Relaxed surfaces of Pb5Te2Pd2 (R-3m)

Miller indices refer to the conventional cell with roughly a = 4.5 Å, c = 42.5 Å. A slab's termination, or an adsorbate's site, needn't be the most stable one. Unless it was free, the lattice is the bulk crystal's, which may come from another functional.

A (10-17) slab (20 Pb, 8 Pd and 8 Te atoms), relaxed in r2SCAN+rVV10 with the first 16 atoms held:
36
Lattice="4.5317 0 0 -2.2659 17.0184 0 0 0 26.5094" pbc="T T F"
Pd 0 10.461 11.131
Pb 2.266 12.363 11.469
Te 0 14.744 11.501
Pb 0 0 11.601
Te 2.266 2.274 11.701
Pb 0 4.655 11.733
Pd 2.266 6.557 12.071
Pb 0 8.029 12.683
Pb 0 11.101 13.826
Pd 2.266 12.573 14.439
Pb 0 14.475 14.777
Te 2.266 16.856 14.809
Pb 2.266 2.112 14.909
Te 0 4.386 15.009
Pb 2.266 6.767 15.041
Pd 0 8.669 15.379
Pb 0 6.735 7.134
Pd 2.266 8.212 7.917
Pb 0 10.041 8.305
Te 2.266 12.703 8.297
Te 0 0.342 8.409
Pb 0 14.826 8.454
Pb 2.266 2.491 8.656
Pd 0 4.427 8.816
Pb 2.266 5.881 9.392
Pb 2.266 8.997 10.548
Pb 2.266 10.134 15.961
Pb 2.266 13.249 17.118
Pd 0 14.703 17.694
Pb 2.266 16.639 17.854
Te 2.266 1.77 18.101
Pb 0 4.304 18.055
Te 2.266 6.427 18.213
Pb 0 9.09 18.205
Pd 2.266 10.918 18.592
Pb 0 12.395 19.375

A (1 0 -1 10) slab (20 Pb, 8 Pd and 8 Te atoms), relaxed in r2SCAN+rVV10 with the first 18 atoms held:
36
Lattice="4.5317 0 0 0 19.4141 0 0 0 24.4455" pbc="T T F"
Pb 0 4.61 10.11
Pd 2.266 6.542 10.119
Te 2.266 2.258 10.484
Pb 0 8.096 10.472
Pb 0 0 10.773
Pb 0 11.318 11.074
Te 2.266 17.156 11.062
Pd 2.266 12.873 11.427
Pb 0 14.804 11.436
Pb 2.266 7.254 13.01
Pd 0 9.186 13.018
Te 0 4.903 13.384
Pb 2.266 10.74 13.371
Pb 2.266 2.645 13.673
Te 0 0.386 13.961
Pb 2.266 13.963 13.974
Pd 0 15.517 14.327
Pb 2.266 17.449 14.336
Pd 0 3.964 7.433
Pb 2.266 2.041 7.495
Pb 2.266 5.54 7.455
Te 0 19.196 7.598
Pb 2.266 8.64 8.065
Pb 2.266 16.833 8.055
Te 0 14.605 8.262
Pd 0 10.164 8.594
Pb 2.266 12.205 8.679
Pb 0 9.854 15.767
Pd 2.266 11.895 15.852
Te 2.266 7.453 16.183
Pb 0 5.226 16.391
Pb 0 13.418 16.381
Te 2.266 2.862 16.848
Pb 0 0.603 16.951
Pb 0 16.519 16.991
Pd 2.266 18.094 17.013

A (0001) slab (10 Pb, 4 Pd and 4 Te atoms), relaxed in r2SCAN+rVV10 with the first 8 atoms held:
18
Lattice="4.5317 0 0 0 7.8492 0 0 0 28.7647" pbc="T T F"
Te 0 0 12.926
Te 2.266 3.925 12.926
Pb 0 2.616 14.916
Pb 2.266 6.541 14.916
Pd 2.266 1.308 16.337
Pd 0 5.233 16.337
Pb 0 0 17.248
Pb 2.266 3.925 17.248
Pb 0 0.095 7.632
Te 0 2.641 9.143
Te 2.266 6.514 9.066
Pb 2.266 1.368 10.9
Pb 0 5.241 11.194
Pb 2.266 1.245 19.244
Pb 0 5.3 19.335
Pd 2.266 3.866 20.039
Pd 0 0.08 20.063
Pb 0 2.641 21.255

A (10-14) slab (30 Pb, 12 Pd and 12 Te atoms), relaxed in r2SCAN+rVV10 with the first 20 atoms held:
54
Lattice="9.0634 0 0 0 15.2693 0 0 0 25.4808" pbc="T T F"
Te 2.266 13.071 10.897
Te 6.798 13.071 10.897
Pb 0 0 11.487
Pb 4.532 0 11.487
Te 2.266 2.199 12.078
Te 6.798 2.199 12.078
Pb 2.266 9.011 12.378
Pb 6.798 9.011 12.378
Pb 0 4.516 12.625
Pb 4.532 4.516 12.625
Pd 0 10.314 13.295
Pd 4.532 10.314 13.295
Pd 2.266 6.3 13.367
Pd 6.798 6.3 13.367
Pb 2.266 12.098 14.037
Pb 6.798 12.098 14.037
Pb 0 7.604 14.284
Pb 4.532 7.604 14.284
Te 0 14.416 14.584
Te 4.532 14.416 14.584
Te 0.015 11.578 7.443
Pb 2.038 13.856 8.016
Pb 7.047 13.854 8.018
Te 0.003 0.823 8.41
Pb 9.059 7.476 8.436
Te 4.555 0.964 8.464
Pb 4.539 7.562 8.523
Pb 6.605 3.198 9.148
Pb 2.443 3.161 9.209
Pd 2.256 8.847 9.568
Pd 6.812 8.859 9.585
Pd 9.057 4.898 9.662
Pd 4.529 5.026 9.779
Pb 0.011 10.517 10.259
Pb 4.515 10.544 10.452
Pb 2.204 6.304 10.594
Pb 6.856 6.3 10.596
Pb 6.794 1.486 15.105
Pb 2.271 1.421 15.445
Te 9.04 3.582 15.779
Te 4.549 3.557 15.876
Pb 2.313 5.899 16.142
Pb 4.62 10.276 16.061
Pb 8.974 10.312 16.067
Pb 6.763 5.914 16.183
Pd 2.277 11.445 16.823
Pd 8.899 7.725 17.039
Pd 6.792 11.755 16.957
Pd 4.641 7.701 17.067
Pb 0.355 13.392 17.46
Pb 4.22 13.376 17.457
Pb 2.238 8.829 17.985
Pb 6.779 9.166 18.207
Te 2.292 0.295 18.291
